Relaxed structures: Pm-3m NiAl(111) on Fm-3m Cu(110)

5 cells of NiAl(111) on 8 of Cu(110), with [1-21] along [001]; the film is strained by +2.0% and −0.1% in the plane and −0.1% along its normal. The learned potential PET-MAD placed the film on the substrate, for up to three pairs of terminations. DFT then relaxed up to 6 Å on each side of the interface, with the rest of the substrate held and the rest of the film rigid, and the same atoms of each slab alone.

The interface (35 Al, 80 Cu and 35 Ni atoms), relaxed in r2SCAN+rVV10:
150
Lattice="0 7.1388 0 -10.0957 -3.5694 0 0 0 35.84" pbc="T T F"
Cu -8.83 -1.787 6.511
Cu -6.306 -1.787 6.511
Cu -8.83 1.783 6.511
Cu -6.306 1.783 6.511
Cu -3.782 1.783 6.511
Cu -1.258 1.783 6.511
Cu -3.782 5.352 6.511
Cu -1.258 5.352 6.511
Cu -10.092 -0.002 7.646
Cu -7.568 -0.002 7.646
Cu -5.044 -0.002 7.646
Cu -2.52 -0.002 7.646
Cu -10.092 3.568 7.646
Cu -7.568 3.568 7.646
Cu -5.044 3.568 7.646
Cu -2.52 3.568 7.646
Cu -8.829 -1.784 8.944
Cu -6.305 -1.785 8.944
Cu -8.829 1.785 8.944
Cu -6.305 1.785 8.944
Cu -3.781 1.785 8.944
Cu -1.257 1.785 8.944
Cu -3.781 5.354 8.944
Cu -1.257 5.354 8.944
Cu -10.094 -3.569 10.179
Cu -10.094 0 10.179
Cu -7.57 0 10.179
Cu -5.046 0 10.179
Cu -2.523 0 10.179
Cu -7.57 3.569 10.179
Cu -5.046 3.569 10.179
Cu -2.523 3.569 10.179
Cu -8.834 -1.785 11.417
Cu -6.31 -1.785 11.417
Cu -8.834 1.785 11.417
Cu -6.31 1.785 11.417
Cu -3.786 1.785 11.417
Cu -1.262 1.785 11.417
Cu -3.786 5.354 11.417
Cu -1.262 5.354 11.417
Cu -7.568 0.004 12.672
Cu -5.055 0.001 12.678
Cu -2.527 -0.007 12.687
Cu 0 0.006 12.66
Cu -7.574 3.565 12.688
Cu -5.046 3.567 12.687
Cu -2.53 3.575 12.662
Cu -0.001 3.562 12.682
Cu -8.835 -1.776 13.946
Cu -6.312 -1.805 13.909
Cu -8.836 1.774 13.91
Cu -3.791 1.769 13.909
Cu -1.269 1.784 13.925
Cu -1.264 5.35 13.915
Cu -6.314 1.808 13.978
Cu -3.791 5.371 13.964
Cu -7.556 -0.017 15.144
Cu -2.541 3.552 15.116
Cu 0 7.125 15.111
Cu -5.077 -0.004 15.168
Cu -2.51 0.01 15.222
Cu -7.605 3.588 15.22
Cu -5.026 3.584 15.206
Cu -0.013 3.57 15.209
Cu -6.301 -1.825 16.397
Cu -8.778 1.712 16.387
Cu -3.842 1.724 16.389
Cu -1.332 5.303 16.413
Cu -8.9 -1.73 16.531
Cu -1.205 1.778 16.453
Cu -6.332 1.911 16.589
Cu -3.74 5.449 16.57
Cu -10.064 3.349 17.466
Cu -2.603 3.411 17.489
Cu -7.49 -0.052 17.557
Cu -5.134 0.015 17.614
Cu -4.973 3.67 17.708
Cu -7.676 3.723 17.779
Cu -2.428 0.213 17.869
Cu -0.061 3.784 17.889
Ni -6.24 -1.812 18.93
Ni -0.222 1.572 18.918
Ni -8.359 1.677 18.921
Ni -4.109 1.725 18.923
Ni -2.066 5.183 18.917
Al -8.336 -0.809 19.618
Al -4.109 -0.812 19.586
Al -6.244 2.754 19.563
Al -2.11 2.786 19.695
Al -0.189 6.365 19.736
Ni -6.215 0.403 20.314
Ni -8.228 3.98 20.4
Ni -4.2 3.977 20.357
Ni -2.185 0.417 20.459
Ni -0.154 3.987 20.477
Al -6.209 -1.966 21.259
Al -8.217 1.595 21.271
Al -4.21 1.6 21.263
Al -0.153 1.59 21.297
Al -2.188 5.16 21.287
Ni -8.231 -0.783 22.077
Ni -4.189 -0.779 22.065
Ni -6.213 2.79 22.056
Ni -2.174 2.785 22.111
Ni -0.153 6.351 22.13
Al -6.211 0.422 22.863
Al -2.183 0.417 22.91
Al -8.223 3.99 22.89
Al -4.202 3.992 22.876
Al -0.152 3.983 22.917
Ni -6.211 -1.941 23.702
Ni -8.225 1.617 23.712
Ni -4.202 1.623 23.706
Ni -0.154 1.608 23.728
Ni -2.18 5.179 23.722
Al -8.235 -0.75 24.54
Al -4.196 -0.75 24.54
Al -6.215 2.82 24.54
Al -2.177 2.82 24.54
Al -0.158 6.389 24.54
Ni -6.215 0.451 25.38
Ni -2.177 0.451 25.38
Ni -8.234 4.021 25.38
Ni -4.196 4.021 25.38
Ni -0.157 4.021 25.38
Al -6.214 -1.916 26.188
Al -8.233 1.653 26.188
Al -4.195 1.653 26.188
Al -0.157 1.653 26.188
Al -2.176 5.223 26.188
Ni -8.236 -0.712 26.974
Ni -4.198 -0.712 26.974
Ni -6.217 2.857 26.974
Ni -2.179 2.857 26.974
Ni -0.16 6.427 26.974
Al -6.217 0.482 27.918
Al -2.179 0.482 27.918
Al -8.236 4.052 27.918
Al -4.198 4.052 27.918
Al -0.16 4.052 27.918
Ni -6.215 -1.889 28.599
Ni -8.234 1.68 28.599
Ni -4.196 1.68 28.599
Ni -0.158 1.68 28.599
Ni -2.177 5.249 28.599
Al -8.236 -0.698 29.394
Al -4.198 -0.698 29.394
Al -6.217 2.871 29.394
Al -2.179 2.871 29.394
Al -0.16 6.441 29.394

The strained slab of Pm-3m NiAl(111) alone (35 Al and 35 Ni atoms), relaxed in r2SCAN+rVV10:
70
Lattice="0 7.1388 0 -10.0957 -3.5694 0 0 0 24" pbc="T T F"
Ni -6.216 -2.014 6.838
Ni -8.235 1.555 6.838
Ni -4.197 1.555 6.837
Ni -0.159 1.555 6.838
Ni -2.178 5.125 6.837
Al -8.234 -0.805 7.338
Al -4.196 -0.805 7.338
Al -6.215 2.765 7.338
Al -2.177 2.765 7.338
Al -0.158 6.334 7.338
Ni -6.214 0.389 8.148
Ni -2.176 0.389 8.148
Ni -8.233 3.958 8.148
Ni -4.195 3.958 8.148
Ni -0.157 3.958 8.148
Al -6.215 -1.967 9.085
Al -8.234 1.602 9.085
Al -4.196 1.602 9.085
Al -0.158 1.602 9.085
Al -2.177 5.171 9.085
Ni -8.237 -0.764 9.856
Ni -4.198 -0.764 9.856
Ni -6.218 2.806 9.856
Ni -2.179 2.806 9.856
Ni -0.16 6.375 9.856
Al -6.216 0.432 10.658
Al -2.177 0.432 10.658
Al -8.235 4.002 10.658
Al -4.197 4.002 10.658
Al -0.158 4.002 10.658
Ni -6.213 -1.935 11.499
Ni -8.232 1.634 11.499
Ni -4.193 1.634 11.499
Ni -0.155 1.634 11.499
Ni -2.174 5.203 11.499
Al -8.234 -0.734 12.309
Al -4.196 -0.734 12.309
Al -6.215 2.836 12.309
Al -2.177 2.836 12.309
Al -0.158 6.405 12.309
Ni -6.215 0.467 13.148
Ni -2.176 0.467 13.148
Ni -8.234 4.037 13.148
Ni -4.195 4.037 13.148
Ni -0.157 4.037 13.148
Al -6.214 -1.9 13.957
Al -8.233 1.669 13.957
Al -4.195 1.669 13.957
Al -0.157 1.669 13.957
Al -2.176 5.238 13.957
Ni -8.236 -0.696 14.743
Ni -4.197 -0.696 14.743
Ni -6.217 2.873 14.743
Ni -2.178 2.873 14.743
Ni -0.159 6.443 14.743
Al -6.216 0.498 15.687
Al -2.178 0.498 15.687
Al -8.236 4.068 15.687
Al -4.197 4.068 15.687
Al -0.159 4.068 15.687
Ni -6.215 -1.873 16.368
Ni -8.234 1.696 16.368
Ni -4.196 1.696 16.368
Ni -0.157 1.696 16.368
Ni -2.176 5.265 16.368
Al -8.236 -0.682 17.163
Al -4.198 -0.682 17.163
Al -6.217 2.887 17.163
Al -2.179 2.887 17.163
Al -0.159 6.457 17.163

The interface (35 Al, 80 Cu and 35 Ni atoms), relaxed in r2SCAN+rVV10:
150
Lattice="0 7.1388 0 -10.0957 -3.5694 0 0 0 35.84" pbc="T T F"
Cu -8.83 -1.787 6.533
Cu -6.306 -1.787 6.533
Cu -8.83 1.783 6.533
Cu -6.306 1.783 6.533
Cu -3.782 1.783 6.533
Cu -1.258 1.783 6.533
Cu -3.782 5.352 6.533
Cu -1.258 5.352 6.533
Cu -10.092 -0.002 7.668
Cu -7.568 -0.002 7.668
Cu -5.044 -0.002 7.668
Cu -2.52 -0.002 7.668
Cu -10.092 3.568 7.668
Cu -7.568 3.568 7.668
Cu -5.044 3.568 7.668
Cu -2.52 3.568 7.668
Cu -8.829 -1.784 8.966
Cu -6.305 -1.785 8.966
Cu -8.829 1.785 8.966
Cu -6.305 1.785 8.966
Cu -3.781 1.785 8.966
Cu -1.257 1.785 8.966
Cu -3.781 5.354 8.966
Cu -1.257 5.354 8.966
Cu -10.094 -3.569 10.201
Cu -10.094 0 10.201
Cu -7.57 0 10.201
Cu -5.046 0 10.201
Cu -2.523 0 10.201
Cu -7.57 3.569 10.201
Cu -5.046 3.569 10.201
Cu -2.523 3.569 10.201
Cu -8.834 -1.785 11.439
Cu -6.31 -1.785 11.439
Cu -8.834 1.785 11.439
Cu -6.31 1.785 11.439
Cu -3.786 1.785 11.439
Cu -1.262 1.785 11.439
Cu -3.786 5.354 11.439
Cu -1.262 5.354 11.439
Cu -7.575 -0.008 12.708
Cu -5.044 0.001 12.694
Cu -2.532 0 12.695
Cu -7.571 3.574 12.691
Cu -5.055 3.565 12.703
Cu -2.52 3.566 12.702
Cu -0.004 3.573 12.692
Cu 0 7.131 12.708
Cu -8.835 -1.79 13.949
Cu -8.839 1.779 13.944
Cu -6.311 1.771 13.929
Cu -1.267 1.771 13.926
Cu -3.789 5.339 13.919
Cu -6.318 -1.777 13.977
Cu -3.79 1.804 13.989
Cu -1.261 5.364 13.982
Cu -7.58 0.011 15.248
Cu -5.038 -0.014 15.175
Cu -2.541 -0.008 15.18
Cu 0 0.013 15.247
Cu -7.567 3.534 15.166
Cu -0.016 3.537 15.165
Cu -5.064 3.586 15.218
Cu -2.517 3.586 15.211
Cu -8.764 -1.815 16.446
Cu -8.917 1.747 16.431
Cu -6.248 1.749 16.407
Cu -1.327 1.757 16.403
Cu -3.782 5.351 16.399
Cu -6.372 -1.778 16.533
Cu -3.799 1.816 16.563
Cu -1.219 5.373 16.555
Cu -5.051 -0.078 17.63
Cu -2.537 -0.042 17.642
Cu -7.571 3.329 17.599
Cu -0.014 3.353 17.6
Cu -5.062 3.689 17.734
Cu -2.527 3.654 17.711
Cu -10.066 -3.286 17.891
Cu -7.614 0.306 17.92
Al -7.845 -1.855 18.936
Al -9.723 1.728 18.942
Al -5.841 1.79 18.98
Al -1.66 1.803 18.984
Al -3.754 5.39 18.982
Ni -3.752 2.966 19.832
Ni -1.656 6.53 19.848
Ni -9.743 -0.608 19.933
Ni -5.842 -0.608 19.863
Ni -7.826 2.962 19.95
Al -3.746 0.596 20.465
Al -5.768 4.169 20.511
Al -1.721 4.168 20.496
Al -9.809 -2.964 20.591
Al -7.779 0.607 20.606
Ni -7.771 -1.774 21.405
Ni -9.82 1.8 21.405
Ni -5.739 1.818 21.404
Ni -1.751 1.823 21.402
Ni -3.744 5.4 21.391
Al -1.734 -0.56 22.245
Al -3.748 3.018 22.239
Al -9.809 -0.572 22.282
Al -5.763 -0.564 22.252
Al -7.785 2.996 22.29
Ni -3.749 0.631 23.011
Ni -5.768 4.2 23.029
Ni -1.729 4.202 23.024
Ni -9.809 -2.942 23.061
Ni -7.786 0.625 23.067
Al -7.784 -1.749 23.89
Al -9.813 1.822 23.889
Al -5.761 1.824 23.886
Al -1.738 1.826 23.885
Al -3.749 5.396 23.88
Ni -9.809 -0.549 24.698
Ni -5.771 -0.549 24.698
Ni -1.732 -0.549 24.698
Ni -7.79 3.02 24.698
Ni -3.751 3.02 24.698
Al -9.81 -2.915 25.551
Al -7.791 0.654 25.551
Al -3.753 0.654 25.551
Al -5.772 4.224 25.551
Al -1.734 4.224 25.551
Ni -7.791 -1.715 26.337
Ni -9.81 1.854 26.337
Ni -5.772 1.854 26.337
Ni -1.734 1.854 26.337
Ni -3.753 5.424 26.337
Al -9.811 -0.514 27.125
Al -5.772 -0.514 27.125
Al -1.734 -0.514 27.125
Al -7.792 3.055 27.125
Al -3.753 3.055 27.125
Ni -9.81 -2.874 28.044
Ni -7.79 0.695 28.044
Ni -3.752 0.695 28.044
Ni -5.771 4.264 28.044
Ni -1.733 4.264 28.044
Al -7.791 -1.68 28.868
Al -9.81 1.89 28.868
Al -5.772 1.89 28.868
Al -1.734 1.89 28.868
Al -3.753 5.459 28.868
Ni -9.809 -0.475 29.371
Ni -5.771 -0.475 29.371
Ni -1.732 -0.475 29.371
Ni -7.79 3.094 29.371
Ni -3.751 3.094 29.371

The strained slab of Pm-3m NiAl(111) alone (35 Al and 35 Ni atoms), relaxed in r2SCAN+rVV10:
70
Lattice="0 7.1388 0 -10.0957 -3.5694 0 0 0 24" pbc="T T F"
Al -7.785 -1.803 6.832
Al -9.804 1.766 6.832
Al -5.766 1.766 6.832
Al -1.728 1.766 6.832
Al -3.747 5.335 6.832
Ni -9.806 -0.613 7.652
Ni -5.768 -0.613 7.652
Ni -7.787 2.956 7.652
Ni -3.748 2.957 7.652
Ni -1.729 6.526 7.652
Al -9.805 -2.981 8.294
Al -7.785 0.588 8.294
Al -3.747 0.588 8.294
Al -5.766 4.158 8.294
Al -1.728 4.158 8.294
Ni -7.784 -1.782 9.241
Ni -9.804 1.788 9.24
Ni -5.765 1.788 9.241
Ni -1.727 1.788 9.24
Ni -3.746 5.357 9.24
Al -9.804 -0.575 10.043
Al -5.766 -0.575 10.043
Al -1.728 -0.575 10.043
Al -7.785 2.995 10.043
Al -3.747 2.994 10.043
Ni -9.801 -2.94 10.832
Ni -7.782 0.629 10.832
Ni -3.743 0.63 10.832
Ni -5.763 4.199 10.832
Ni -1.724 4.199 10.832
Al -7.781 -1.742 11.688
Al -9.8 1.828 11.688
Al -5.762 1.828 11.688
Al -1.724 1.828 11.688
Al -3.743 5.397 11.688
Ni -9.802 -0.539 12.491
Ni -5.763 -0.539 12.491
Ni -1.725 -0.539 12.491
Ni -7.782 3.03 12.491
Ni -3.744 3.03 12.491
Al -9.803 -2.906 13.343
Al -7.784 0.664 13.343
Al -3.745 0.664 13.343
Al -5.765 4.233 13.343
Al -1.726 4.233 13.343
Ni -7.784 -1.706 14.13
Ni -9.803 1.864 14.13
Ni -5.765 1.864 14.13
Ni -1.726 1.864 14.13
Ni -3.746 5.433 14.13
Al -9.803 -0.504 14.917
Al -5.765 -0.504 14.917
Al -1.727 -0.504 14.917
Al -7.784 3.065 14.917
Al -3.746 3.065 14.917
Ni -9.802 -2.865 15.836
Ni -7.783 0.704 15.836
Ni -3.745 0.704 15.836
Ni -5.764 4.274 15.836
Ni -1.726 4.274 15.836
Al -7.784 -1.67 16.66
Al -9.803 1.899 16.66
Al -5.764 1.899 16.66
Al -1.726 1.899 16.66
Al -3.745 5.468 16.66
Ni -9.802 -0.466 17.163
Ni -5.763 -0.466 17.163
Ni -1.725 -0.466 17.163
Ni -7.782 3.104 17.163
Ni -3.744 3.104 17.163
